Relaxed point defects in H2Si5C5 (Cmc21)

Each is one defect in a periodic cell, named by the atoms that it adds and removes. Nearby atoms may have rearranged, and its site needn't be the most stable one. Unless it was free, the lattice is the bulk crystal's, which may come from another functional.

One interstitial Si atom (C60H24Si61, charge -1, atomic moments summing to 0.4 μB), loosely relaxed in r2SCAN+rVV10:
145
Lattice="0 0 8.7278 -9.2504 0 0 -4.6252 -17.8067 0" pbc="T T T"
Si -10.774 -14.281 0.029
Si -7.673 -14.28 0.002
Si -4.572 -14.283 0.029
Si -10.771 -11.224 0.018
Si -7.685 -11.224 0.017
Si -4.599 -11.223 0.018
Si -10.781 -8.167 0.026
Si -7.697 -8.169 0.025
Si -4.613 -8.167 0.026
Si -7.711 -5.114 0.038
Si -4.624 -5.115 0.046
Si -1.545 -5.116 0.043
Si -7.709 -2.074 0.014
Si -4.625 -2.074 0.028
Si -1.554 -2.084 0.011
H -12.352 -16.741 0.98
C -9.263 -2.121 1.024
C -12.296 -14.254 1.126
C -9.208 -14.275 1.079
C -6.137 -14.274 1.081
C -9.226 -11.221 1.104
C -6.144 -11.22 1.103
C -3.059 -11.204 1.105
C -9.238 -8.169 1.112
C -6.155 -8.169 1.112
C -3.071 -8.158 1.114
C -9.252 -5.117 1.125
C -6.168 -5.117 1.125
C -3.084 -5.107 1.132
C -6.163 -2.102 1.057
C -3.085 -2.075 1.078
H -9.218 -17.029 1.366
H -6.106 -17.027 1.371
H -9.301 -1.194 1.612
H -6.177 -1.177 1.663
H -3.079 -1.154 1.683
Si -12.285 -15.887 2.207
Si -9.198 -15.778 2.191
Si -6.128 -15.777 2.196
Si -9.222 -12.754 2.194
Si -6.136 -12.752 2.195
Si -12.303 -12.738 2.195
Si -9.233 -9.697 2.204
Si -6.149 -9.696 2.204
Si -3.066 -9.685 2.204
Si -9.244 -6.642 2.213
Si -6.164 -6.642 2.213
Si -3.077 -6.632 2.215
Si -9.249 -3.571 2.218
Si -6.176 -3.576 2.22
Si -3.087 -3.562 2.221
H -9.282 -0.496 3.119
C -7.664 -15.784 3.245
C -10.705 -15.697 3.234
C -4.616 -15.677 3.24
Si -7.811 -0.306 3.22
C -7.68 -12.758 3.283
C -10.761 -12.716 3.283
C -4.596 -12.707 3.281
C -10.774 -9.68 3.292
C -7.69 -9.704 3.292
C -4.608 -9.677 3.291
C -7.704 -6.661 3.299
C -10.785 -6.632 3.299
C -4.621 -6.633 3.297
C -7.712 -3.624 3.306
C -4.632 -3.563 3.302
C -1.545 -3.559 3.301
H -4.646 -0.814 3.617
H -1.749 -0.821 3.637
H -7.666 -16.71 3.841
H -10.647 -16.573 3.895
H -4.707 -16.525 3.934
Si -7.673 -14.291 4.379
Si -10.751 -14.242 4.368
Si -4.59 -14.227 4.369
Si -10.769 -11.208 4.382
Si -7.685 -11.232 4.382
Si -4.601 -11.204 4.381
Si -10.78 -8.159 4.391
Si -7.698 -8.178 4.39
Si -4.614 -8.158 4.39
Si -7.709 -5.131 4.395
Si -4.627 -5.103 4.391
Si -1.539 -5.099 4.392
Si -4.644 -2.062 4.439
Si -1.575 -2.058 4.44
Si -7.709 -2.121 4.464
C -12.297 -14.262 5.451
C -9.215 -14.282 5.464
C -6.131 -14.278 5.461
C -9.226 -11.223 5.47
C -6.142 -11.222 5.47
C -3.059 -11.212 5.471
C -9.239 -8.172 5.479
C -6.155 -8.171 5.478
C -3.072 -8.163 5.477
C -9.251 -5.124 5.482
C -6.163 -5.125 5.482
C -3.085 -5.115 5.474
C -9.287 -2.115 5.495
C -6.16 -2.128 5.509
C -3.11 -2.105 5.494
H -12.299 -17.005 5.676
H -9.223 -17.041 5.726
H -6.123 -17.035 5.715
H -9.256 -1.196 6.1
H -6.185 -1.205 6.108
H -3.105 -1.19 6.107
Si -12.298 -15.789 6.553
Si -9.222 -15.803 6.566
Si -6.125 -15.8 6.561
Si -9.223 -12.756 6.564
Si -6.135 -12.754 6.563
Si -12.303 -12.747 6.562
Si -9.233 -9.698 6.569
Si -6.149 -9.698 6.569
Si -3.066 -9.692 6.569
Si -9.245 -6.643 6.576
Si -6.16 -6.644 6.575
Si -3.077 -6.637 6.573
Si -9.268 -3.604 6.593
Si -6.163 -3.611 6.601
Si -3.096 -3.603 6.59
C -10.76 -15.776 7.614
C -7.671 -15.786 7.607
C -4.588 -15.776 7.609
C -10.763 -12.75 7.649
C -7.678 -12.746 7.643
C -4.593 -12.75 7.649
C -10.774 -9.693 7.655
C -7.691 -9.695 7.655
C -4.608 -9.693 7.655
C -10.788 -6.641 7.664
C -7.703 -6.643 7.663
C -4.618 -6.64 7.665
C -7.713 -3.602 7.659
C -4.624 -3.605 7.677
C -1.562 -3.611 7.663
H -7.701 -0.839 7.899
H -4.626 -0.844 7.905
H -1.556 -0.848 7.895
H -10.772 -16.697 8.217
H -7.667 -16.697 8.226
H -4.579 -16.696 8.212

One interstitial C atom (C61H24Si60, charge +2), loosely relaxed in r2SCAN+rVV10:
145
Lattice="0 0 8.7278 -9.2504 0 0 -4.6252 -17.8067 0" pbc="T T T"
Si -7.711 -14.271 0.008
Si -10.787 -14.246 0.034
Si -4.64 -14.246 0.034
Si -10.801 -11.195 0.019
Si -7.719 -11.2 0.014
Si -4.639 -11.194 0.019
Si -10.809 -8.136 0.021
Si -7.725 -8.137 0.022
Si -4.643 -8.132 0.021
Si -7.73 -5.1 0.037
Si -4.639 -5.07 0.04
Si -1.572 -5.076 0.029
Si -1.603 -2.014 -0.001
Si -4.61 -1.996 0.058
Si -7.738 -2.251 0.169
C -9.296 -1.999 1.022
C -12.341 -14.283 1.09
C -9.248 -14.281 1.09
C -6.174 -14.29 1.097
C -9.26 -11.205 1.104
C -6.179 -11.205 1.105
C -3.095 -11.208 1.103
C -9.265 -8.129 1.11
C -6.185 -8.124 1.111
C -3.101 -8.135 1.108
C -9.269 -5.062 1.112
C -3.106 -5.075 1.122
C -6.196 -5.039 1.126
C -6.197 -1.971 1.069
C -3.093 -2.034 1.112
H -9.266 -17.035 1.347
H -12.339 -17.032 1.35
H -6.155 -17.044 1.355
H -9.269 -1.109 1.659
H -6.259 -1.075 1.704
H -3.073 -1.12 1.726
Si -12.341 -15.796 2.2
Si -9.249 -15.798 2.19
Si -6.172 -15.812 2.204
Si -12.343 -12.734 2.199
Si -9.256 -12.733 2.195
Si -6.176 -12.736 2.196
Si -9.263 -9.666 2.2
Si -6.182 -9.664 2.201
Si -3.098 -9.669 2.2
Si -9.269 -6.605 2.213
Si -6.187 -6.596 2.214
Si -3.103 -6.61 2.209
Si -9.292 -3.548 2.208
Si -6.191 -3.521 2.244
Si -3.108 -3.548 2.205
C -10.794 -15.754 3.228
C -7.715 -15.786 3.248
H -8.552 -0.82 3.198
C -4.627 -15.78 3.256
C -10.8 -12.741 3.284
C -7.717 -12.744 3.284
C -4.633 -12.744 3.286
C -10.806 -9.669 3.287
C -7.722 -9.657 3.289
C -4.639 -9.667 3.287
C -10.811 -6.602 3.294
C -7.727 -6.562 3.301
C -4.646 -6.594 3.296
C -4.65 -3.518 3.296
C -1.572 -3.537 3.276
C -7.741 -3.433 3.31
H -4.656 -0.79 3.573
H -1.653 -0.795 3.558
H -10.772 -16.664 3.837
H -7.721 -16.7 3.862
H -4.632 -16.69 3.878
Si -8.078 -1.787 4.211
Si -10.775 -14.27 4.364
Si -7.715 -14.279 4.373
Si -4.654 -14.275 4.369
Si -10.798 -11.2 4.374
Si -7.719 -11.197 4.376
Si -4.641 -11.199 4.374
Si -10.808 -8.139 4.385
Si -7.725 -8.12 4.387
Si -4.642 -8.134 4.385
Si -4.648 -5.068 4.391
Si -1.565 -5.078 4.386
Si -7.733 -5.02 4.402
Si -4.586 -2.023 4.42
Si -1.629 -2.038 4.386
H -6.374 -0.02 4.804
C -6.889 -0.865 5.27
C -12.338 -14.289 5.445
C -9.256 -14.287 5.465
C -6.174 -14.287 5.467
C -9.261 -11.207 5.466
C -6.178 -11.203 5.465
C -3.095 -11.205 5.46
C -9.267 -8.132 5.472
C -6.183 -8.121 5.473
C -3.101 -8.136 5.473
C -9.276 -5.062 5.476
C -3.108 -5.068 5.475
C -6.187 -5.024 5.482
C -9.396 -2.058 5.46
C -3.087 -2.066 5.464
H -9.221 -17.045 5.722
H -6.183 -17.05 5.716
C -5.872 -1.857 5.753
H -9.467 -1.15 6.078
H -3.072 -1.137 6.055
H -7.514 -0.449 6.088
H -5.261 -1.351 6.512
Si -9.229 -15.809 6.553
Si -6.192 -15.813 6.55
Si -12.342 -12.699 6.574
Si -9.252 -12.736 6.555
Si -6.182 -12.734 6.555
Si -9.263 -9.668 6.562
Si -6.182 -9.663 6.562
Si -3.098 -9.665 6.567
Si -9.273 -6.604 6.564
Si -6.182 -6.587 6.564
Si -3.104 -6.606 6.569
Si -3.105 -3.553 6.584
Si -9.313 -3.542 6.557
Si -6.154 -3.508 6.596
Si -12.333 -15.555 6.722
C -10.787 -15.814 7.61
C -7.71 -15.784 7.624
C -4.632 -15.818 7.605
C -10.799 -12.742 7.646
C -7.716 -12.74 7.647
C -4.636 -12.742 7.645
C -7.74 -3.515 7.627
C -10.805 -9.669 7.651
C -7.722 -9.666 7.651
C -4.64 -9.667 7.652
C -10.811 -6.598 7.657
C -7.727 -6.593 7.65
C -4.648 -6.589 7.66
C -4.632 -3.527 7.696
C -1.573 -3.543 7.665
H -1.622 -0.775 7.894
H -4.556 -0.722 8.015
H -7.714 -16.694 8.243
H -10.833 -16.693 8.269
H -4.591 -16.691 8.272

One interstitial C atom (C61H24Si60, charge +4), loosely relaxed in r2SCAN+rVV10:
145
Lattice="0 0 8.7278 -9.2504 0 0 -4.6252 -17.8067 0" pbc="T T T"
Si -10.807 -14.229 0.03
Si -4.617 -14.227 0.027
Si -10.799 -11.18 0.007
Si -7.715 -11.16 0.012
Si -4.628 -11.179 0.007
Si -10.797 -8.132 0.003
Si -4.634 -8.132 0.004
Si -4.648 -5.096 0.027
Si -1.536 -5.092 0.022
Si -4.621 -1.976 0.005
Si -1.54 -1.985 0.033
Si -7.712 -14.176 0.068
C -9.241 -2.007 1.049
C -6.17 -1.988 1.032
C -12.338 -14.289 1.093
C -9.262 -14.269 1.094
C -6.16 -14.263 1.089
C -9.257 -11.193 1.091
C -6.171 -11.193 1.09
C -3.089 -11.198 1.09
C -9.258 -8.118 1.085
C -6.175 -8.119 1.083
C -3.09 -8.122 1.085
C -3.09 -5.051 1.081
C -9.254 -5.046 1.084
C -6.187 -5.045 1.079
C -3.09 -1.997 1.056
H -12.335 -17.045 1.342
H -9.237 -17.026 1.329
H -6.174 -17.021 1.329
H -9.226 -1.084 1.65
H -6.184 -1.077 1.653
H -3.098 -1.086 1.676
Si -12.335 -15.819 2.197
Si -9.254 -15.8 2.189
Si -6.159 -15.79 2.183
Si -12.338 -12.718 2.188
Si -9.261 -12.711 2.193
Si -6.165 -12.71 2.193
Si -9.258 -9.65 2.182
Si -6.173 -9.651 2.182
Si -3.09 -9.655 2.184
Si -9.255 -6.594 2.181
Si -6.179 -6.596 2.179
Si -3.091 -6.599 2.184
Si -9.23 -3.514 2.156
Si -6.179 -3.512 2.151
Si -3.099 -3.519 2.157
C -10.789 -15.784 3.247
C -7.703 -15.764 3.228
C -4.63 -15.78 3.247
C -4.63 -3.528 3.243
C -10.8 -12.737 3.276
C -7.714 -12.73 3.272
C -4.628 -12.735 3.276
C -10.798 -9.655 3.267
C -7.715 -9.655 3.266
C -4.632 -9.658 3.267
C -10.801 -6.572 3.267
C -7.717 -6.582 3.264
C -4.634 -6.584 3.264
C -7.711 -3.501 3.254
C -1.562 -3.493 3.256
H -1.396 -0.695 3.324
H -4.698 -0.762 3.443
H -7.696 -0.739 3.519
H -7.666 -16.688 3.825
H -10.796 -16.695 3.872
H -4.629 -16.687 3.876
Si -1.374 -1.912 4.161
Si -7.711 -14.258 4.341
Si -7.713 -5.055 4.349
Si -4.655 -5.065 4.349
Si -7.692 -1.984 4.345
Si -4.709 -2.006 4.262
Si -10.818 -14.27 4.353
Si -4.605 -14.266 4.352
Si -10.804 -11.184 4.36
Si -7.715 -11.18 4.356
Si -4.625 -11.184 4.36
Si -10.796 -8.122 4.358
Si -7.716 -8.123 4.359
Si -4.637 -8.127 4.358
Si -1.532 -5.05 4.358
H -8.454 -17.435 5.348
C -3.116 -1.643 5.259
C -9.252 -14.275 5.436
C -6.172 -14.266 5.433
C -9.257 -11.188 5.442
C -6.173 -11.187 5.443
C -9.258 -8.118 5.445
C -6.174 -8.121 5.446
C -3.091 -8.129 5.441
C -9.257 -5.038 5.441
C -6.177 -5.049 5.443
C -3.096 -5.049 5.434
C -9.265 -1.977 5.398
C -6.16 -2.011 5.415
C -12.338 -14.286 5.462
C -3.089 -11.2 5.451
H -12.336 -17.062 5.713
C -3.119 -0.358 5.758
H -2.479 -2.239 5.966
H -9.231 -1.057 6.004
H -6.157 -1.093 6.024
Si -12.338 -15.817 6.53
Si -12.337 -12.723 6.542
Si -3.09 -9.663 6.546
Si -9.257 -9.644 6.547
Si -6.174 -9.645 6.547
Si -9.253 -6.59 6.536
Si -6.18 -6.593 6.536
Si -9.249 -3.515 6.52
Si -6.19 -3.526 6.525
H -2.426 -0.045 6.538
Si -9.259 -12.67 6.564
Si -6.168 -12.666 6.564
Si -3.091 -6.639 6.554
Si -9.272 -15.506 6.735
Si -6.156 -15.496 6.727
Si -3.112 -3.828 6.76
C -10.806 -15.811 7.613
C -7.712 -15.759 7.628
C -4.625 -15.811 7.607
C -10.798 -12.733 7.636
C -7.713 -12.713 7.639
C -4.628 -12.732 7.634
C -10.799 -9.66 7.631
C -4.631 -9.66 7.631
C -7.716 -9.649 7.631
C -10.797 -6.587 7.627
C -7.718 -6.578 7.626
C -4.635 -6.588 7.627
C -7.722 -3.495 7.608
C -4.653 -3.504 7.633
C -1.545 -3.501 7.627
H -4.571 -0.778 7.807
H -1.505 -0.758 7.915
H -7.729 -0.736 7.866
H -10.749 -16.689 8.272
H -4.688 -16.686 8.269
H -7.711 -16.622 8.308
Si -7.717 -8.115 8.725
Si -7.717 -5.048 8.706
Si -7.712 -1.974 8.707

One interstitial C atom (C61H24Si60, charge -2), loosely relaxed in r2SCAN+rVV10:
145
Lattice="0 0 8.7278 -9.2504 0 0 -4.6252 -17.8067 0" pbc="T T T"
Si -7.703 -14.274 0.004
Si -7.727 -5.081 0.001
Si -7.728 -2.034 0.018
Si -4.653 -2.039 0.029
Si -1.559 -2.035 0.033
C -12.336 -14.265 1.07
C -9.242 -14.262 1.08
C -6.165 -14.278 1.084
C -9.254 -11.215 1.084
C -6.171 -11.219 1.084
C -3.087 -11.212 1.084
C -9.261 -8.152 1.084
C -6.177 -8.155 1.084
C -3.093 -8.147 1.086
C -9.278 -5.09 1.074
C -6.175 -5.091 1.074
C -3.099 -5.082 1.088
C -9.269 -2.06 1.07
C -6.189 -2.063 1.071
C -3.106 -2.057 1.073
H -12.339 -17.014 1.305
H -9.23 -17.017 1.31
H -6.181 -17.032 1.327
H -9.247 -1.155 1.697
H -6.21 -1.156 1.696
H -3.11 -1.146 1.691
Si -12.335 -15.791 2.163
Si -9.249 -15.793 2.166
Si -6.165 -15.808 2.183
Si -6.165 -12.753 2.183
Si -12.337 -12.749 2.178
Si -9.252 -12.748 2.183
Si -9.257 -9.68 2.176
Si -6.175 -9.683 2.177
Si -3.09 -9.678 2.177
Si -9.257 -6.605 2.178
Si -6.188 -6.607 2.178
Si -3.096 -6.606 2.181
Si -9.218 -3.552 2.224
Si -6.239 -3.555 2.224
Si -3.103 -3.55 2.202
C -10.787 -15.759 3.186
C -7.712 -15.784 3.227
C -4.623 -15.773 3.211
C -7.73 -3.629 3.239
C -7.709 -12.752 3.271
C -10.795 -12.746 3.269
C -4.626 -12.748 3.271
C -10.798 -9.68 3.267
C -7.716 -9.694 3.266
C -4.632 -9.683 3.266
C -10.804 -6.612 3.269
C -7.721 -6.643 3.273
C -4.639 -6.616 3.267
C -4.651 -3.554 3.266
C -1.554 -3.545 3.27
H -7.766 -1.008 3.409
H -4.674 -0.803 3.527
H -1.557 -0.799 3.513
H -10.85 -16.673 3.793
H -7.721 -16.701 3.837
H -4.543 -16.668 3.85
Si -7.726 -5.043 4.333
Si -10.81 -14.296 4.365
Si -7.711 -14.293 4.364
Si -4.61 -14.296 4.369
Si -10.799 -11.215 4.359
Si -7.712 -11.221 4.359
Si -4.627 -11.216 4.359
Si -7.718 -8.152 4.356
Si -10.801 -8.14 4.359
Si -4.637 -8.144 4.358
Si -4.651 -5.074 4.366
Si -1.551 -5.067 4.366
Si -4.68 -2.041 4.375
Si -1.54 -2.026 4.374
Si -7.738 -1.175 4.892
H -11.041 -17.276 5.438
C -9.255 -14.29 5.442
C -6.167 -14.292 5.442
C -9.255 -11.216 5.447
C -6.17 -11.218 5.447
C -9.26 -8.151 5.449
C -6.176 -8.158 5.449
C -3.094 -8.148 5.446
C -3.108 -2.048 5.399
C -12.335 -14.286 5.462
C -3.088 -11.208 5.45
C -9.266 -5.077 5.452
C -6.187 -5.097 5.451
C -3.101 -5.08 5.451
C -9.335 -1.954 5.529
C -6.144 -2.019 5.504
C -12.132 -17.355 5.596
H -9.169 -17.026 5.74
H -6.207 -17.041 5.715
H -3.111 -1.136 6.018
H -5.848 -1.263 6.252
H -0.41 -1.197 6.265
Si -12.343 -15.907 6.53
Si -12.334 -12.757 6.535
Si -9.257 -12.754 6.537
Si -6.166 -12.756 6.536
Si -9.258 -9.679 6.54
Si -6.173 -9.683 6.541
Si -3.091 -9.677 6.541
Si -9.262 -6.602 6.538
Si -6.182 -6.613 6.538
Si -3.097 -6.608 6.54
Si -6.199 -3.554 6.532
Si -9.258 -3.526 6.534
Si -3.104 -3.536 6.546
Si -9.252 -15.795 6.577
Si -6.162 -15.81 6.559
C -7.702 -15.766 7.613
C -4.632 -15.78 7.607
C -10.789 -15.746 7.615
C -10.793 -12.735 7.628
C -7.709 -12.747 7.623
C -4.629 -12.746 7.626
C -10.799 -9.677 7.631
C -7.716 -9.685 7.629
C -4.632 -9.682 7.632
C -10.809 -6.615 7.627
C -7.723 -6.624 7.629
C -4.636 -6.62 7.628
C -7.729 -3.558 7.63
C -4.646 -3.547 7.629
C -1.561 -3.539 7.63
H -7.721 -0.819 7.887
H -4.622 -0.792 7.93
H -1.591 -0.787 7.934
H -10.791 -16.662 8.226
H -7.707 -16.681 8.224
H -4.637 -16.693 8.224
Si -10.788 -14.269 8.723
Si -4.624 -14.285 8.717
Si -10.797 -11.212 8.72
Si -7.713 -11.217 8.72
Si -4.628 -11.218 8.72
Si -10.802 -8.14 8.723
Si -7.72 -8.146 8.722
Si -4.635 -8.143 8.724
Si -4.644 -5.077 8.727
Si -1.556 -5.074 8.725

One interstitial C atom (C61H24Si60, charge +1, atomic moments summing to 0.4 μB), loosely relaxed in r2SCAN+rVV10:
145
Lattice="0 0 8.7278 -9.2504 0 0 -4.6252 -17.8067 0" pbc="T T T"
Si -10.786 -14.252 0.035
Si -7.71 -14.272 0.008
Si -4.639 -14.252 0.033
Si -10.801 -11.196 0.021
Si -7.719 -11.198 0.015
Si -4.638 -11.195 0.02
Si -10.808 -8.131 0.026
Si -7.725 -8.126 0.023
Si -4.645 -8.127 0.025
Si -7.732 -5.054 0.026
Si -4.647 -5.063 0.044
Si -1.568 -5.072 0.034
Si -7.741 -1.995 0.018
Si -1.589 -2.026 0.014
Si -4.629 -2.005 0.075
C -9.3 -2.025 1.037
C -12.341 -14.285 1.091
C -9.246 -14.28 1.091
C -6.174 -14.29 1.099
C -9.259 -11.205 1.106
C -6.178 -11.206 1.107
C -3.095 -11.211 1.106
C -9.265 -8.131 1.114
C -6.186 -8.126 1.115
C -3.101 -8.139 1.112
C -9.269 -5.062 1.114
C -3.107 -5.079 1.124
C -6.198 -5.04 1.128
C -6.197 -1.994 1.086
C -3.096 -2.045 1.111
H -9.261 -17.032 1.346
H -12.337 -17.034 1.35
H -6.161 -17.042 1.352
H -9.335 -1.11 1.637
H -6.2 -1.079 1.699
H -3.076 -1.136 1.731
Si -12.34 -15.803 2.2
Si -9.247 -15.799 2.191
Si -6.172 -15.814 2.205
Si -12.342 -12.737 2.199
Si -9.255 -12.733 2.195
Si -6.175 -12.737 2.196
Si -9.263 -9.661 2.202
Si -6.181 -9.66 2.202
Si -3.098 -9.667 2.203
Si -9.268 -6.591 2.211
Si -6.19 -6.583 2.211
Si -3.104 -6.605 2.213
Si -9.287 -3.52 2.189
Si -6.201 -3.495 2.225
Si -3.109 -3.549 2.214
C -10.791 -15.751 3.228
H -8.559 -0.832 3.193
C -7.714 -15.785 3.251
C -4.627 -15.782 3.257
C -10.799 -12.74 3.285
C -7.716 -12.744 3.284
C -4.633 -12.747 3.287
C -10.806 -9.671 3.291
C -7.722 -9.66 3.292
C -4.639 -9.67 3.291
C -10.811 -6.605 3.297
C -7.728 -6.567 3.303
C -4.648 -6.598 3.299
C -4.655 -3.53 3.301
C -1.571 -3.546 3.283
C -7.743 -3.442 3.312
H -4.635 -0.801 3.58
H -1.666 -0.799 3.572
H -10.767 -16.66 3.839
H -7.722 -16.703 3.859
H -4.632 -16.698 3.872
Si -8.08 -1.8 4.202
Si -10.775 -14.27 4.364
Si -7.714 -14.279 4.374
Si -4.651 -14.279 4.369
Si -10.798 -11.199 4.376
Si -7.719 -11.196 4.378
Si -4.64 -11.2 4.377
Si -10.808 -8.133 4.388
Si -7.725 -8.114 4.388
Si -4.644 -8.13 4.388
Si -4.651 -5.064 4.396
Si -1.565 -5.072 4.392
Si -7.733 -5.013 4.401
Si -4.585 -2.039 4.422
Si -1.627 -2.049 4.394
H -6.365 -0.041 4.751
C -6.884 -0.867 5.242
C -12.337 -14.294 5.447
C -9.256 -14.287 5.466
C -6.173 -14.288 5.467
C -9.261 -11.209 5.468
C -6.177 -11.205 5.468
C -3.094 -11.208 5.464
C -9.267 -8.135 5.476
C -6.184 -8.123 5.477
C -3.101 -8.14 5.477
C -9.275 -5.066 5.478
C -3.109 -5.076 5.48
C -6.19 -5.027 5.485
C -9.393 -2.062 5.459
C -3.088 -2.077 5.47
H -9.216 -17.042 5.719
H -6.185 -17.048 5.713
C -5.875 -1.856 5.747
H -9.441 -1.159 6.085
H -3.079 -1.154 6.069
H -7.503 -0.438 6.062
H -5.267 -1.35 6.508
Si -9.23 -15.811 6.556
Si -6.189 -15.815 6.553
Si -12.341 -12.704 6.575
Si -9.252 -12.738 6.556
Si -6.181 -12.736 6.555
Si -9.262 -9.666 6.565
Si -6.182 -9.659 6.564
Si -3.098 -9.663 6.57
Si -9.269 -6.597 6.57
Si -6.189 -6.579 6.571
Si -3.105 -6.602 6.575
Si -3.107 -3.559 6.594
Si -9.291 -3.541 6.571
Si -6.181 -3.5 6.609
Si -12.331 -15.572 6.718
C -10.786 -15.816 7.612
C -7.709 -15.784 7.624
C -4.63 -15.82 7.607
C -10.798 -12.745 7.648
C -7.715 -12.741 7.647
C -4.635 -12.745 7.646
C -7.743 -3.517 7.648
C -10.805 -9.672 7.655
C -7.722 -9.668 7.655
C -4.641 -9.669 7.655
C -10.811 -6.603 7.661
C -7.728 -6.593 7.66
C -4.649 -6.593 7.663
C -1.573 -3.55 7.663
C -4.638 -3.53 7.694
H -1.626 -0.788 7.899
H -4.555 -0.735 8.019
H -7.712 -16.699 8.238
H -10.838 -16.71 8.252
H -4.582 -16.71 8.253

One interstitial C atom (C61H24Si60, charge +3, atomic moments summing to 0.5 μB), loosely relaxed in r2SCAN+rVV10:
145
Lattice="0 0 8.7278 -9.2504 0 0 -4.6252 -17.8067 0" pbc="T T T"
Si -10.809 -14.238 0.016
Si -4.628 -14.245 0.002
Si -10.797 -11.186 0
Si -7.713 -11.165 0.006
Si -10.79 -8.132 0.003
Si -7.709 -8.116 0
Si -4.627 -8.133 0.003
Si -4.637 -5.09 0.032
Si -1.523 -5.09 0.031
Si -4.618 -1.984 0.02
Si -1.528 -1.993 0.032
Si -7.714 -14.18 0.051
C -9.231 -2.014 1.05
C -6.163 -2.004 1.048
C -12.344 -14.297 1.077
C -9.266 -14.268 1.083
C -6.161 -14.261 1.075
C -9.256 -11.196 1.087
C -6.169 -11.195 1.086
C -3.088 -11.205 1.084
C -9.251 -8.122 1.088
C -6.167 -8.122 1.087
C -3.083 -8.124 1.087
C -9.236 -5.051 1.09
C -3.079 -5.052 1.09
C -6.172 -5.048 1.092
C -3.076 -2.003 1.06
H -12.336 -17.051 1.33
H -9.25 -17.025 1.309
H -6.171 -17.015 1.302
H -9.22 -1.097 1.658
H -6.175 -1.092 1.664
H -3.077 -1.091 1.679
Si -12.338 -15.825 2.184
Si -9.258 -15.802 2.172
Si -6.162 -15.788 2.16
Si -12.342 -12.73 2.177
Si -9.262 -12.718 2.185
Si -6.166 -12.716 2.183
Si -9.252 -9.653 2.181
Si -6.169 -9.653 2.181
Si -3.086 -9.658 2.179
Si -9.244 -6.592 2.185
Si -6.17 -6.592 2.185
Si -3.081 -6.594 2.187
Si -9.227 -3.515 2.173
Si -6.168 -3.511 2.175
Si -3.076 -3.515 2.176
C -10.791 -15.787 3.233
C -7.704 -15.763 3.197
C -4.634 -15.783 3.229
C -10.802 -12.742 3.269
C -7.715 -12.736 3.266
C -4.63 -12.742 3.27
C -10.795 -9.657 3.266
C -7.711 -9.659 3.267
C -4.627 -9.659 3.266
C -10.79 -6.573 3.272
C -7.707 -6.584 3.272
C -4.623 -6.579 3.27
C -7.699 -3.501 3.269
C -4.612 -3.503 3.263
C -1.538 -3.492 3.26
H -1.294 -0.724 3.311
H -4.777 -0.742 3.395
H -7.687 -0.742 3.536
H -7.644 -16.693 3.773
H -4.646 -16.697 3.847
H -10.796 -16.701 3.852
Si -1.427 -1.898 4.214
Si -10.819 -14.279 4.344
Si -7.711 -14.272 4.328
Si -4.614 -14.278 4.344
Si -4.684 -1.946 4.272
Si -10.802 -11.189 4.353
Si -7.712 -11.188 4.352
Si -4.625 -11.19 4.354
Si -10.788 -8.12 4.358
Si -7.709 -8.123 4.363
Si -4.63 -8.123 4.358
Si -7.703 -5.051 4.358
Si -4.64 -5.047 4.356
Si -1.52 -5.037 4.357
Si -7.691 -1.983 4.37
C -3.054 -1.52 5.182
H -8.373 -17.238 5.289
C -12.341 -14.291 5.45
C -9.255 -14.288 5.429
C -6.179 -14.289 5.429
C -9.256 -11.196 5.438
C -6.171 -11.2 5.44
C -3.087 -11.204 5.444
C -9.251 -8.123 5.448
C -6.166 -8.126 5.449
C -3.084 -8.131 5.442
C -9.247 -5.044 5.448
C -6.162 -5.049 5.449
C -3.081 -5.046 5.44
C -9.257 -1.986 5.412
C -6.14 -2.001 5.426
H -12.334 -17.062 5.688
C -3.112 -0.197 5.757
H -9.24 -1.075 6.032
H -6.151 -1.092 6.05
H -2.791 -2.136 6.081
Si -12.347 -15.826 6.517
Si -12.34 -12.73 6.532
Si -9.253 -9.651 6.545
Si -6.169 -9.654 6.545
Si -3.086 -9.666 6.542
Si -9.244 -6.589 6.54
Si -6.169 -6.592 6.541
Si -9.242 -3.512 6.525
Si -6.169 -3.52 6.532
Si -9.258 -12.685 6.555
Si -6.171 -12.695 6.554
Si -3.081 -6.633 6.555
Si -6.183 -15.602 6.674
Si -9.275 -15.546 6.717
Si -3.089 -3.812 6.76
H -2.801 -0.056 6.781
C -10.816 -15.816 7.603
C -4.636 -15.825 7.591
C -7.726 -15.744 7.643
C -10.8 -12.738 7.626
C -7.715 -12.713 7.631
C -4.628 -12.739 7.623
C -10.796 -9.664 7.629
C -7.711 -9.652 7.63
C -4.626 -9.665 7.629
C -10.789 -6.592 7.632
C -7.707 -6.582 7.629
C -4.623 -6.592 7.633
C -7.707 -3.502 7.612
C -4.636 -3.517 7.645
C -1.528 -3.517 7.643
H -4.616 -0.779 7.859
H -1.497 -0.779 7.891
H -7.704 -0.746 7.877
H -4.667 -16.708 8.245
H -10.769 -16.698 8.257
H -7.743 -16.606 8.325
Si -4.628 -11.188 8.727
Si -7.704 -5.048 8.714
Si -7.699 -1.987 8.719
